Relaxed surfaces of CsTe4Zr22Si16 (Cmmm)

Miller indices refer to the conventional cell with roughly a = 7.5 Å, b = 7.5 Å, c = 31.8 Å. A slab's termination, or an adsorbate's site, needn't be the most stable one. Unless it was free, the lattice is the bulk crystal's, which may come from another functional.

A (001) slab (2 Cs, 32 Si, 8 Te and 44 Zr atoms), relaxed in r2SCAN:
86
Lattice="7.4989 0 0 0 7.5376 0 0 0 48.4826" pbc="T T F"
Cs 0 0 8.463
Te 1.874 1.883 11.138
Te 5.625 1.883 11.138
Te 1.874 5.655 11.138
Te 5.625 5.655 11.138
Zr 0 0 12.417
Zr 3.749 0 12.37
Zr 0 3.769 12.368
Zr 3.749 3.769 12.37
Zr 1.876 1.885 14.316
Zr 5.623 1.885 14.316
Zr 1.876 5.653 14.316
Zr 5.623 5.653 14.316
Si 3.749 0 15.042
Si 0 3.769 15.041
Si 3.749 3.769 15.039
Si 0 0 15.056
Si 0 1.887 16.564
Si 3.749 1.885 16.56
Si 0 5.651 16.564
Si 3.749 5.653 16.56
Zr 1.876 0 17.232
Zr 5.623 0 17.232
Zr 1.876 3.769 17.231
Zr 5.623 3.769 17.231
Zr 0 1.885 19.31
Zr 3.749 1.884 19.309
Zr 0 5.653 19.31
Zr 3.749 5.653 19.309
Si 1.875 0 19.999
Si 5.624 0 19.999
Si 1.875 3.769 19.998
Si 5.624 3.769 19.998
Si 1.875 1.884 21.538
Si 5.624 1.884 21.538
Si 1.875 5.653 21.538
Si 5.624 5.653 21.538
Zr 0 0 22.264
Zr 3.749 0 22.263
Zr 0 3.769 22.263
Zr 3.749 3.769 22.264
Zr 1.875 1.884 24.241
Zr 5.624 1.884 24.241
Zr 1.875 5.653 24.241
Zr 5.624 5.653 24.241
Zr 0 0 26.219
Zr 3.749 0 26.22
Zr 0 3.769 26.22
Zr 3.749 3.769 26.219
Si 1.875 1.884 26.945
Si 5.624 1.884 26.945
Si 1.875 5.653 26.945
Si 5.624 5.653 26.945
Si 1.874 0 28.484
Si 5.625 0 28.484
Si 1.875 3.769 28.484
Si 5.624 3.769 28.484
Zr 0 1.884 29.173
Zr 3.749 1.884 29.173
Zr 0 5.653 29.173
Zr 3.749 5.654 29.173
Zr 1.874 0 31.252
Zr 5.625 0 31.252
Zr 1.874 3.769 31.251
Zr 5.625 3.769 31.251
Si 0 1.884 31.922
Si 3.749 1.882 31.918
Si 0 5.654 31.922
Si 3.749 5.655 31.918
Si 0 0 33.444
Si 3.749 0 33.442
Si 0 3.769 33.44
Si 3.749 3.769 33.427
Zr 1.873 1.884 34.167
Zr 5.626 1.884 34.167
Zr 1.873 5.653 34.167
Zr 5.626 5.653 34.167
Zr 0 0 36.113
Zr 3.749 0 36.115
Zr 0 3.769 36.113
Zr 3.749 3.769 36.066
Te 1.876 1.886 37.344
Te 5.623 1.886 37.344
Te 1.876 5.652 37.344
Te 5.623 5.652 37.344
Cs 3.749 3.769 40.02

A (001) slab (1 Cs, 16 Si, 4 Te and 22 Zr atoms), relaxed in r2SCAN with the first 30 atoms held:
43
Lattice="5.3162 0 0 0.0274 5.3162 0 0 0 45.5409" pbc="T T F"
Zr 2.658 0 14.313
Zr 0.014 2.658 14.313
Si 0 0 15.047
Si 2.672 2.658 15.042
Si 1.336 1.329 16.561
Si 4.007 3.987 16.561
Zr 3.994 1.329 17.23
Zr 1.35 3.987 17.23
Zr 1.336 1.329 19.308
Zr 4.007 3.987 19.308
Si 3.994 1.329 19.998
Si 1.349 3.988 19.998
Si 2.658 0 21.537
Si 0.014 2.658 21.537
Zr 0 0 22.262
Zr 2.672 2.658 22.261
Zr 2.658 0 24.241
Zr 0.014 2.658 24.241
Zr 0 0 26.221
Zr 2.672 2.658 26.222
Si 2.658 0 26.945
Si 0.014 2.658 26.945
Si 3.994 1.329 28.485
Si 1.349 3.988 28.485
Zr 1.336 1.329 29.175
Zr 4.007 3.987 29.175
Zr 3.994 1.329 31.252
Zr 1.35 3.987 31.252
Si 1.336 1.329 31.922
Si 4.007 3.987 31.922
Cs 0 0 8.288
Te 2.658 0 11.12
Te 0.014 2.658 11.12
Zr 0 0 12.402
Zr 2.672 2.658 12.363
Si 0 0 33.441
Si 2.672 2.658 33.442
Zr 2.658 0 34.162
Zr 0.014 2.658 34.162
Zr 0 0 36.115
Zr 2.672 2.658 36.115
Te 2.658 0 37.308
Te 0.014 2.658 37.308
